Relaxed structures: P4/mmm NbIr(101) on C2/m Ga2O3(100)

4 cells of NbIr(101) on 3 of Ga2O3(100), with [010] along [001]; the film is strained by +1.8% and −5.0% in the plane and +1.6% along its normal. The learned potential PET-MAD placed the film on the substrate, for up to three pairs of terminations. DFT then relaxed up to 6 Å on each side of the interface, with the rest of the substrate held and the rest of the film rigid, and the same atoms of each slab alone.

The interface (48 Ga, 24 Ir, 24 Nb and 72 O atoms), relaxed in r2SCAN+rVV10:
168
Lattice="0 5.807 0 -9.119 0 0 0 0 50.4" pbc="T T F"
O -7.601 1.219 7.205
O -4.562 1.219 7.205
O -1.522 1.219 7.205
O -7.599 4.522 7.224
O -4.56 4.522 7.224
O -1.52 4.522 7.224
Ga -6.081 5.777 7.482
Ga -3.042 5.777 7.482
Ga -0.002 5.777 7.482
Ga -7.6 2.866 8.083
Ga -4.56 2.866 8.083
Ga -1.52 2.866 8.083
O -6.08 2.854 9.145
O -3.04 2.854 9.145
O -0.001 2.854 9.145
O -6.079 5.8 9.373
O -3.04 5.8 9.373
O 0 5.8 9.373
Ga -7.599 5.769 10.388
Ga -4.559 5.769 10.388
Ga -1.52 5.769 10.388
Ga -6.081 2.958 11.094
Ga -3.042 2.958 11.094
Ga -0.002 2.958 11.094
O -7.601 4.153 11.229
O -4.561 4.153 11.229
O -1.522 4.153 11.229
O -7.6 1.573 11.298
O -4.561 1.573 11.298
O -1.521 1.573 11.298
O -6.079 2.749 13.117
O -3.04 2.749 13.117
O 0 2.749 13.117
O -6.079 0.141 13.205
O -3.04 0.141 13.205
O 0 0.141 13.205
Ga -7.599 1.353 13.285
Ga -4.559 1.353 13.285
Ga -1.52 1.353 13.285
Ga -6.079 4.341 14.093
Ga -3.04 4.341 14.093
Ga 0 4.341 14.093
O -7.599 4.299 15.132
O -4.559 4.299 15.132
O -1.52 4.299 15.132
O -7.599 1.485 15.216
O -4.559 1.485 15.216
O -1.52 1.485 15.216
Ga -6.079 1.442 16.254
Ga -3.04 1.442 16.254
Ga 0 1.442 16.254
Ga -7.599 4.431 17.062
Ga -4.559 4.431 17.062
Ga -1.52 4.431 17.062
O -6.079 5.643 17.142
O -3.04 5.643 17.142
O 0 5.643 17.142
O -6.079 3.035 17.23
O -3.04 3.035 17.23
O 0 3.035 17.23
O -7.599 1.599 19.147
O -4.559 1.599 19.147
O -1.52 1.599 19.147
O -7.599 4.206 19.059
O -4.559 4.206 19.059
O -1.52 4.206 19.059
Ga -6.079 2.811 19.227
Ga -3.04 2.811 19.227
Ga 0 2.811 19.227
Ga -7.599 5.799 20.034
Ga -4.559 5.799 20.034
Ga -1.52 5.799 20.034
O -6.079 5.756 21.073
O -3.04 5.756 21.073
O 0 5.756 21.073
O -6.079 2.943 21.157
O -3.04 2.943 21.157
O 0 2.943 21.157
Ga -7.599 2.9 22.196
Ga -4.559 2.9 22.196
Ga -1.52 2.9 22.196
Ga -6.079 0.081 23.003
Ga -3.04 0.081 23.003
Ga 0 0.081 23.003
O -7.599 1.293 23.083
O -4.559 1.293 23.083
O -1.52 1.293 23.083
O -7.599 4.492 23.171
O -4.559 4.492 23.171
O -1.52 4.492 23.171
O -9.074 3.057 25.041
O -3.082 3.057 25.041
O -9.074 5.651 24.979
O -6.08 5.689 25.049
O -3.083 5.651 24.978
Ga -1.519 4.224 25.119
O -6.08 3.023 25.163
Ga -7.575 4.268 25.166
Ga -4.583 4.267 25.164
Ga -9.023 1.448 25.903
Ga -3.134 1.448 25.902
Ga -6.08 1.442 26.148
O -1.519 1.433 26.754
O -1.518 4.381 26.99
O -7.637 1.427 27.148
O -4.521 1.428 27.143
O -7.589 4.379 27.112
O -4.568 4.379 27.108
Ga -6.077 4.354 28.149
Ga -3.013 4.359 28.059
Ga -0.025 4.359 28.064
Ga -1.522 1.452 28.572
O -2.85 0.119 29.014
O -0.193 0.118 29.02
O -2.857 2.781 28.994
O -0.187 2.782 29
O -6.073 2.799 29.15
O -6.072 0.098 29.161
Ga -7.754 1.449 29.216
Ga -4.405 1.449 29.211
Nb -1.507 2.908 31.075
Nb -1.507 5.799 31.067
Nb -6.073 2.939 31.299
Nb -6.073 5.768 31.301
Ir -8.358 1.451 31.692
Ir -3.775 1.451 31.691
Ir -8.375 4.353 31.721
Ir -3.749 4.353 31.722
Ir -1.518 1.45 33.467
Ir -1.512 4.354 33.552
Ir -6.084 1.451 33.653
Ir -6.083 4.354 33.678
Nb -8.371 2.909 33.918
Nb -3.771 2.908 33.91
Nb -8.371 5.798 33.919
Nb -3.77 5.799 33.91
Ir -7.705 1.45 36.133
Ir -3.146 1.45 36.133
Nb -5.426 2.901 36.133
Nb -0.866 2.901 36.133
Ir -7.705 4.353 36.133
Ir -3.146 4.353 36.133
Nb -5.426 5.805 36.133
Nb -0.866 5.805 36.133
Ir -4.758 1.45 38.463
Ir -0.199 1.45 38.463
Nb -7.038 2.901 38.463
Nb -2.478 2.901 38.463
Ir -4.758 4.353 38.463
Ir -0.199 4.353 38.463
Nb -7.038 5.805 38.463
Nb -2.478 5.805 38.463
Nb -8.608 2.893 40.69
Nb -4.048 2.893 40.69
Nb -8.608 5.797 40.69
Nb -4.048 5.797 40.69
Ir -6.305 1.445 40.993
Ir -1.745 1.445 40.993
Ir -6.305 4.348 40.993
Ir -1.745 4.348 40.993
Ir -8.594 1.445 42.978
Ir -4.034 1.445 42.978
Ir -8.594 4.348 42.978
Ir -4.034 4.348 42.978
Nb -6.317 2.895 43.224
Nb -1.757 2.895 43.224
Nb -6.317 5.799 43.224
Nb -1.757 5.799 43.224

The strained slab of P4/mmm NbIr(101) alone (24 Ir and 24 Nb atoms), relaxed in r2SCAN+rVV10:
48
Lattice="0 5.807 0 -9.119 0 0 0 0 25.6" pbc="T T F"
Nb -6.1 0 6.793
Nb -1.54 0 6.793
Nb -6.1 2.903 6.793
Nb -1.54 2.903 6.793
Ir -8.377 1.451 7.159
Ir -3.817 1.451 7.159
Ir -8.377 4.355 7.159
Ir -3.817 4.355 7.159
Ir -6.112 1.452 9.09
Ir -1.553 1.452 9.09
Ir -6.112 4.355 9.09
Ir -1.553 4.355 9.09
Nb -8.386 0 9.404
Nb -3.827 0 9.403
Nb -8.386 2.903 9.403
Nb -3.827 2.903 9.404
Ir -7.702 1.451 11.635
Ir -3.143 1.451 11.635
Nb -5.423 2.903 11.635
Nb -0.863 2.903 11.635
Ir -7.702 4.354 11.635
Ir -3.143 4.354 11.635
Nb -5.423 5.806 11.635
Nb -0.863 5.806 11.635
Ir -4.755 1.451 13.965
Ir -0.196 1.451 13.965
Nb -7.035 2.903 13.965
Nb -2.475 2.903 13.965
Ir -4.755 4.354 13.965
Ir -0.196 4.354 13.965
Nb -7.035 5.806 13.965
Nb -2.475 5.806 13.965
Nb -8.605 2.895 16.192
Nb -4.045 2.895 16.192
Nb -8.605 5.798 16.192
Nb -4.045 5.798 16.192
Ir -6.302 1.446 16.495
Ir -1.742 1.446 16.495
Ir -6.302 4.35 16.495
Ir -1.742 4.35 16.495
Ir -8.591 1.446 18.48
Ir -4.031 1.446 18.48
Ir -8.591 4.349 18.48
Ir -4.031 4.349 18.48
Nb -6.314 2.897 18.726
Nb -1.754 2.897 18.726
Nb -6.314 5.8 18.726
Nb -1.754 5.8 18.726
